Relaxed point defects in SrSiO3 (C2/c)

Each is one defect in a periodic cell, named by the atoms that it adds and removes. Nearby atoms may have rearranged, and its site needn't be the most stable one. Unless it was free, the lattice is the bulk crystal's, which may come from another functional.

One interstitial Br atom (BrO54Si18Sr18, charge -1), loosely relaxed in r2SCAN:
91
Lattice="-4.0086 0 10.1278 12.3456 0 -0.0034 6.1728 10.7283 -0.0017" pbc="T T T"
Sr 11.281 1.668 0.071
Sr 3.059 1.784 0.052
Sr 7.287 9.001 0.064
O 13.53 3.173 1.004
O 13.568 10.079 1.021
O 5.18 3.064 1.105
O 15.28 6.368 1.141
O 7.286 6.481 1.059
O 11.253 6.738 1.099
O 9.367 9.83 1.121
O 17.209 10.149 1.079
O 9.148 2.924 1.159
Br 1.044 0.583 2.499
O 3.971 1.243 2.511
O 6.598 1.349 2.493
Si 5.24 2.314 2.509
O 11.366 2.773 2.518
Si 12.924 3.408 2.472
O 9.961 4.996 2.542
O 12.63 5.061 2.49
Si 11.29 6.02 2.52
O 5.128 6.106 2.513
Si 6.643 6.805 2.484
O 6.341 8.441 2.5
O 16.07 8.382 2.541
Si 5.005 9.462 2.519
O 11.489 9.731 2.527
Si 12.991 10.416 2.472
Si 9.802 3.335 2.554
Si 3.573 6.739 2.558
Si 9.909 10.307 2.55
O 5.22 3.062 3.915
O 1.255 3.184 3.911
O 7.331 6.458 3.881
O 11.307 6.73 3.945
O 13.649 10.066 3.881
O 9.206 2.934 3.981
O 3.005 6.374 4.005
O 9.403 9.906 4.019
O 4.926 10.147 3.962
Sr -0.942 1.678 4.962
Sr 3.057 1.843 4.962
Sr 5.228 5.246 5.043
Sr 11.468 8.887 5.049
Sr 7.259 8.967 4.963
Sr 7.287 1.76 5.054
Sr 9.246 5.436 5.068
Sr 13.378 5.385 5.068
Sr 15.422 8.937 5.089
O 5.337 0.659 6.094
O 11.446 4.205 6.093
O 5.34 7.8 6.117
O 9.289 0.431 6.201
O 0.956 0.679 6.166
O 3.175 3.982 6.193
O 7.135 4.203 6.219
O 9.291 7.618 6.153
O 13.311 7.814 6.258
Si 4.71 0.317 7.519
O 3.161 0.952 7.534
Si 10.874 3.841 7.536
Si 4.732 7.434 7.545
Si 9.323 8.374 7.548
O 10.651 9.387 7.545
Si 1.613 0.323 7.579
Si 9.336 1.175 7.605
O -1.686 2.186 7.568
O 8.012 2.192 7.644
Si 7.782 3.845 7.633
O 9.328 4.483 7.596
Si 3.187 4.749 7.584
O 1.863 5.766 7.594
O 4.503 5.777 7.552
Si 1.644 7.422 7.648
O 3.184 8.066 7.612
O 8.004 9.395 7.564
O 5.368 0.707 8.916
O -0.777 4.222 8.92
O 5.395 7.794 8.947
O -2.974 0.446 9.028
O 1.002 0.699 9.004
O 3.21 4.037 9.008
O 7.156 4.236 9.044
O 9.347 7.626 8.953
O 1.034 7.752 9.082
Sr 3.273 1.839 10.088
Sr 1.081 5.253 10.119
Sr 5.243 5.382 10.12
Sr 9.358 5.448 10.083
Sr 7.315 8.878 10.093
Sr 11.399 8.855 10.082

One interstitial Br atom (BrO54Si18Sr18, charge +3), loosely relaxed in r2SCAN:
91
Lattice="-4.0086 0 10.1278 12.3456 0 -0.0034 6.1728 10.7283 -0.0017" pbc="T T T"
Sr 5.133 5.326 0.029
O 13.43 2.985 0.844
O 17.406 10.144 0.946
O 13.486 10.027 1.015
O 9.063 2.944 1.135
O 5.162 3.127 1.126
O 7.325 6.547 1.065
O 15.299 6.541 1.193
O 11.524 6.564 1.153
O 8.631 10.438 1.654
Si 12.779 3.209 2.254
O 11.233 9.829 2.27
O 11.287 2.575 2.4
Si 5.082 9.475 2.375
Si 12.85 10.406 2.419
O 6.509 1.335 2.493
Si 9.751 3.264 2.528
Si 6.714 6.872 2.497
O 6.453 8.556 2.521
Si 5.256 2.434 2.553
O 10.075 4.903 2.551
Si 11.427 5.874 2.581
O 5.159 6.277 2.557
Si 3.593 6.865 2.615
O 3.904 1.449 2.674
O 12.731 4.754 2.745
O 16.135 8.559 2.688
Br 0.985 0.475 2.783
Si 9.877 10.558 2.779
O 1.207 2.234 3.45
O 5.342 10.549 3.615
O 13.394 9.958 3.848
O 7.399 6.538 3.893
O 9.217 2.88 3.978
O 5.319 3.171 3.959
O 2.989 6.497 4.039
O 11.435 6.656 3.961
O 9.435 10.112 4.228
Sr 9.265 5.397 5.044
Sr 7.256 1.809 5.072
Sr 5.272 5.349 5.079
Sr 7.339 8.825 5.128
Sr 11.449 8.827 5.087
Sr 15.293 8.971 5.127
Sr 11.279 1.772 5.186
Sr 3.289 1.917 5.238
Sr 13.401 5.511 5.185
O 11.519 4.166 6.094
O 9.33 7.581 6.143
O 5.311 7.887 6.125
O 9.356 0.462 6.191
O 0.93 0.661 6.185
O 5.329 0.727 6.175
O 3.121 4.104 6.164
O 7.171 4.259 6.201
O 13.309 7.829 6.28
Si 10.904 3.884 7.546
Si 9.361 8.336 7.54
O 10.674 9.356 7.521
Si 1.58 0.266 7.595
Si 4.685 0.286 7.565
O 3.129 0.909 7.582
Si 9.343 1.196 7.617
O -1.681 2.225 7.613
O 8.029 2.222 7.591
Si 7.815 3.888 7.611
O 9.368 4.525 7.573
Si 3.186 4.809 7.597
O 4.505 5.838 7.569
Si 4.726 7.496 7.562
O 3.166 8.113 7.604
O 8.024 9.338 7.558
O 1.852 5.813 7.653
Si 1.634 7.457 7.684
O -0.747 4.267 8.932
O -2.982 0.457 9.027
O 0.958 0.58 9.036
O 5.294 0.63 8.99
O 3.227 4.047 8.991
O 7.193 4.238 9.036
O 9.385 7.604 8.953
O 5.37 7.878 8.977
O 1.045 7.818 9.115
Sr 7.158 1.71 9.99
Sr -0.831 1.921 10.049
Sr 9.472 5.447 10.044
Sr 11.372 8.897 10.049
Sr 3.188 8.965 10.021
Sr 3.215 1.846 10.081
Sr 5.255 5.34 10.117
Sr 7.414 8.732 10.052

One interstitial Br atom (BrO54Si18Sr18, atomic moments summing to 0.8 μB), loosely relaxed in r2SCAN:
91
Lattice="-4.0086 0 10.1278 12.3456 0 -0.0034 6.1728 10.7283 -0.0017" pbc="T T T"
Sr 11.253 1.679 0.014
Sr 3.095 1.869 0.006
O 13.512 3.157 0.989
O 7.284 6.481 1.048
O 13.552 10.066 1.02
O 5.181 3.071 1.108
O 15.285 6.384 1.14
O 11.258 6.728 1.107
O 17.25 10.142 1.051
O 9.155 2.899 1.151
O 9.194 9.904 1.274
Br 1.182 0.502 2.353
Si 12.908 3.406 2.449
O 6.59 1.341 2.494
Si 5.258 2.341 2.522
O 11.382 2.708 2.494
Si 9.813 3.295 2.547
O 9.988 4.955 2.535
O 12.64 5.044 2.521
Si 11.29 6.006 2.527
O 5.133 6.123 2.517
Si 6.652 6.81 2.477
O 6.355 8.45 2.49
Si 5.015 9.457 2.493
O 11.446 9.734 2.473
Si 12.974 10.409 2.465
O 3.976 1.28 2.557
Si 3.576 6.748 2.559
O 16.077 8.4 2.551
Si 9.927 10.366 2.655
O 1.245 3.05 3.86
O 5.258 3.087 3.926
O 7.345 6.473 3.874
O 11.294 6.723 3.946
O 13.598 10.037 3.882
O 4.995 10.218 3.901
O 9.223 2.902 3.977
O 3.002 6.385 4.002
O 9.417 9.971 4.111
Sr -0.965 1.703 5.016
Sr 3.102 1.867 5.036
Sr 7.262 8.937 4.995
Sr 7.284 1.766 5.065
Sr 5.243 5.267 5.051
Sr 9.246 5.422 5.062
Sr 13.395 5.36 5.066
Sr 11.477 8.862 5.077
Sr 15.434 8.96 5.072
O 5.323 0.668 6.107
O 11.459 4.201 6.091
O 5.335 7.813 6.122
O 9.312 0.436 6.203
O 0.951 0.684 6.173
O 3.177 4.011 6.185
O 7.143 4.208 6.213
O 9.282 7.599 6.163
O 13.321 7.785 6.227
Si 4.697 0.306 7.527
Si 10.878 3.854 7.535
O 10.641 9.376 7.541
Si 1.597 0.313 7.586
O 3.147 0.941 7.556
Si 9.345 1.177 7.612
O -1.681 2.197 7.578
O 8.02 2.195 7.636
Si 7.789 3.851 7.627
O 9.335 4.493 7.594
Si 3.194 4.757 7.588
O 1.861 5.761 7.601
O 4.507 5.791 7.567
Si 1.638 7.413 7.628
Si 4.727 7.448 7.551
O 3.174 8.07 7.594
Si 9.31 8.366 7.552
O 7.989 9.385 7.558
O 5.354 0.685 8.927
O -0.773 4.231 8.921
O -2.966 0.446 9.033
O 0.98 0.662 9.019
O 3.218 4.031 9.004
O 7.163 4.232 9.042
O 9.317 7.642 8.971
O 5.368 7.833 8.96
O 1.027 7.765 9.057
Sr 3.271 1.834 10.086
Sr 1.089 5.264 10.121
Sr 5.241 5.362 10.12
Sr 9.362 5.457 10.076
Sr 7.302 8.868 10.085
Sr 11.389 8.861 10.074
Sr 3.181 8.958 10.105

One interstitial Br atom (BrO54Si18Sr18, charge +2, atomic moments summing to 0.9 μB), loosely relaxed in r2SCAN:
91
Lattice="-4.0086 0 10.1278 12.3456 0 -0.0034 6.1728 10.7283 -0.0017" pbc="T T T"
Sr 5.148 5.342 0.004
O 7.311 6.51 1.04
O 13.513 10.028 1.038
O 5.179 3.109 1.117
O 15.307 6.472 1.138
O 11.323 6.702 1.089
O 17.445 10.284 1.122
O 13.407 2.789 1.162
O 9.142 2.911 1.157
Br 1.503 0.819 1.554
O 8.903 9.914 1.552
O 12.663 4.935 2.43
O 6.537 1.324 2.482
Si 5.24 2.363 2.528
O 10.016 4.955 2.524
Si 11.336 5.974 2.503
O 5.166 6.224 2.51
Si 3.618 6.849 2.545
Si 6.709 6.867 2.477
O 6.473 8.523 2.474
O 16.17 8.515 2.514
Si 5.147 9.514 2.543
O 11.36 9.727 2.47
Si 12.924 10.392 2.472
O 3.945 1.297 2.57
O 11.296 2.648 2.593
Si 9.752 3.306 2.576
Si 12.796 3.318 2.606
Si 9.901 10.396 2.776
O 5.241 3.11 3.927
O 7.377 6.517 3.877
O 11.404 6.685 3.919
O 13.542 10.021 3.888
O 5.188 10.263 3.94
O 1.191 2.958 3.954
O 9.129 2.97 3.997
O 3.015 6.511 3.981
O 9.362 10.113 4.232
Sr 5.252 5.317 5.048
Sr 9.247 5.436 5.04
Sr -0.947 1.719 5.079
Sr 7.245 1.809 5.059
Sr 3.138 1.909 5.127
Sr 13.436 5.402 5.089
Sr 11.485 8.837 5.097
Sr 7.273 8.926 5.059
Sr 15.439 9.008 5.076
O 9.32 0.524 6.133
O 5.365 0.677 6.143
O 11.45 4.254 6.067
O 5.342 7.814 6.118
O 0.942 0.698 6.241
O 3.185 4.081 6.172
O 7.113 4.265 6.24
O 9.341 7.589 6.162
O 13.335 7.796 6.221
Si 4.722 0.287 7.541
Si 10.857 3.94 7.506
O 10.683 9.36 7.549
Si 1.647 0.28 7.602
O 3.18 0.93 7.565
Si 9.328 1.231 7.56
O 8.013 2.243 7.628
O 10.641 2.27 7.585
Si 7.783 3.903 7.633
O 9.321 4.562 7.594
Si 3.204 4.785 7.599
O 1.868 5.788 7.629
O 4.521 5.811 7.608
Si 1.647 7.437 7.624
Si 4.741 7.465 7.552
O 3.185 8.086 7.575
Si 9.358 8.349 7.551
O 8.032 9.359 7.56
O -3.005 0.366 8.901
O -0.777 4.321 8.894
O 5.342 0.64 8.97
O 3.212 4.024 8.998
O 9.366 7.639 8.982
O 5.373 7.878 8.962
O 1.075 0.602 9.065
O 7.204 4.233 9.087
O 1.05 7.814 9.06
Sr -0.586 2.062 9.858
Sr 3.197 8.884 10.024
Sr 3.284 1.831 10.1
Sr 7.115 1.772 10.063
Sr 5.251 5.377 10.12
Sr 9.386 5.507 10.071
Sr 7.349 8.84 10.077
Sr 11.4 8.905 10.073

One interstitial Br atom (BrO108Si36Sr36, charge +1), relaxed in r2SCAN:
181
Lattice="0 -14.3044 0 10.1814 -3.5761 -10.1294 8.337 -7.1522 10.1244" pbc="T T T"
O 9.132 -11.172 -9.024
O 10.468 -12.927 -7.667
Si 10.694 -7.436 -7.658
O 10.43 -5.784 -7.664
O 7.82 -12.922 -7.587
Si 9.135 -11.899 -7.611
O 9.162 -8.103 -7.609
Si 7.605 -7.49 -7.558
Si 9.084 -4.794 -7.623
O 9.112 -15.22 -7.512
Si 10.619 -14.554 -7.521
O 7.787 -5.835 -7.55
O 11.377 -7.778 -6.259
O 11.356 -14.899 -6.166
O 9.19 -11.185 -6.194
O 9.152 -4.037 -6.223
O 6.948 -14.906 -6.109
O 13.186 -11.386 -6.136
O 7.02 -7.866 -6.124
O 13.387 -18.523 -5.883
Sr 9.221 -16.19 -5.052
Sr 9.232 -8.993 -5.078
Sr 13.255 -8.867 -5.078
Sr 11.261 -5.368 -5.08
Sr 7.084 -5.315 -5.058
Sr 13.304 -15.988 -5.021
Sr 11.245 -12.471 -5.041
Sr 7.082 -12.437 -5.042
O 7.168 -17.43 -3.957
O 13.324 -13.812 -3.965
O 9.313 -13.657 -4.022
O 9.328 -6.492 -4.006
O 13.329 -21.018 -3.941
O 11.141 -17.21 -3.922
O 4.94 -13.618 -3.855
O 7.141 -10.26 -3.937
O 11.11 -10.055 -3.907
O 4.965 -6.477 -3.892
O 14.672 -19.243 -2.56
Si 14.9 -17.585 -2.576
O 13.353 -16.947 -2.565
O 8.506 -15.674 -2.555
Si 8.729 -14.016 -2.584
O 14.657 -12.07 -2.558
Si 14.865 -10.414 -2.597
O 13.322 -9.777 -2.567
Si 8.72 -6.849 -2.573
Si 13.344 -20.262 -2.543
O 12.023 -19.243 -2.546
Si 11.808 -17.589 -2.524
Si 7.188 -16.697 -2.548
O 5.86 -15.684 -2.535
Si 5.644 -14.033 -2.492
O 7.179 -13.384 -2.532
Si 13.336 -13.089 -2.547
O 12.01 -12.074 -2.524
Si 11.782 -10.417 -2.507
Si 7.17 -9.523 -2.527
O 5.848 -8.502 -2.503
O 8.493 -8.505 -2.547
Si 5.628 -6.846 -2.491
O 7.174 -6.211 -2.533
O 15.536 -17.222 -1.16
O 9.396 -13.638 -1.187
O 3.242 -10.019 -1.205
O 15.506 -10.027 -1.192
O 9.382 -6.475 -1.172
O 3.186 -2.856 -1.152
O 13.366 -20.98 -1.122
O 7.196 -17.432 -1.135
O 11.211 -17.234 -1.087
O 13.356 -13.845 -1.147
O 17.355 -13.65 -1.088
O 7.188 -10.268 -1.118
O 11.188 -10.061 -1.07
O 5.025 -6.488 -1.055
O 17.385 -20.817 -1.033
O 5.068 -13.715 -1.03
Sr 3.354 -12.294 -0.213
Sr 0.967 -1.789 -0.08
Sr 17.328 -23.336 -0.023
Sr 11.274 -19.731 -0.001
Sr 15.408 -19.665 -0.016
Sr 5.188 -16.231 -0.028
Sr 9.298 -16.108 -0.021
Sr 17.41 -16.142 -0.011
Sr 13.404 -16.039 -0.027
Sr 11.282 -12.579 0.005
Sr 7.33 -12.469 -0.025
Sr 15.377 -12.549 -0.015
Sr 5.142 -8.958 0.019
Sr 9.264 -8.931 0
Sr 13.389 -8.871 -0.024
Sr 1.037 -8.787 -0.03
Sr 3.082 -5.349 0.006
Sr 7.267 -5.314 -0.007
O 7.354 -15.02 1.042
O 13.48 -11.384 1.048
O 1.121 -4.216 1.038
O 13.488 -18.536 1.055
O 11.324 -14.769 1.103
O 5.193 -11.217 1.125
O 17.305 -11.245 1.073
O 7.315 -7.808 1.061
O 11.313 -7.613 1.115
O 5.143 -4.053 1.113
O 15.287 -22.124 1.172
O 9.138 -18.54 1.154
O 15.29 -15.008 1.158
O 1.036 -11.477 1.168
O 9.151 -11.396 1.164
O 2.958 -7.84 1.164
O 2.765 -15.159 1.581
Br 1.532 -13.508 1.638
O 11.338 -18.811 2.522
Si 12.885 -18.174 2.486
O 10.022 -16.512 2.537
O 12.667 -16.519 2.506
Si 11.347 -15.497 2.52
O 5.216 -15.326 2.487
Si 6.773 -14.651 2.477
O 6.596 -12.985 2.485
Si 5.286 -11.956 2.54
O 11.347 -11.666 2.532
Si 12.889 -11.025 2.486
O 10.02 -9.368 2.547
O 12.667 -9.369 2.502
Si 11.344 -8.351 2.525
O 5.166 -8.087 2.528
Si 6.714 -7.449 2.496
O 3.84 -5.799 2.537
O 6.493 -5.795 2.511
Si 5.167 -4.783 2.529
Si 15.901 -21.725 2.586
Si 9.795 -18.167 2.558
O 4.027 -13.034 2.627
Si 9.806 -11.024 2.57
Si 3.617 -7.456 2.565
Si 3.755 -14.649 2.793
O 13.541 -18.549 3.891
O 7.385 -15.021 3.897
O 11.369 -14.756 3.928
O 13.551 -11.391 3.89
O 5.296 -11.191 3.931
O 7.375 -7.818 3.897
O 11.374 -7.618 3.937
O 5.188 -4.042 3.935
O 9.186 -18.519 3.99
O 9.203 -11.38 4.004
Sr 11.416 -19.731 5.022
Sr 5.249 -8.996 5.048
Sr 7.26 -19.666 5.053
Sr 5.302 -16.206 5.128
Sr 13.42 -16.09 5.058
Sr 9.286 -16.023 5.062
Sr 11.422 -12.576 5.05
Sr 7.287 -12.527 5.068
Sr 9.269 -8.86 5.062
Sr 13.406 -8.949 5.055
O 9.333 -20.931 6.113
O 11.461 -17.19 6.092
O 5.362 -13.637 6.145
O 11.489 -10.058 6.133
O 5.305 -6.489 6.107
O 9.341 -13.835 6.19
O 7.125 -10.056 6.21
O 7.16 -17.23 6.255
Si 10.877 -17.541 7.527
Si 9.36 -20.258 7.556
O 8.036 -19.244 7.641
O 10.671 -19.202 7.569
O 9.34 -16.917 7.626
Si 9.35 -13.085 7.593
O 8.014 -12.085 7.598
O 10.67 -12.065 7.595
Si 7.78 -10.433 7.607
Si 10.881 -10.408 7.563
O 9.325 -9.791 7.582
Si 7.809 -17.593 7.66
O 9.401 -21.075 8.909
O 9.361 -13.811 9.01
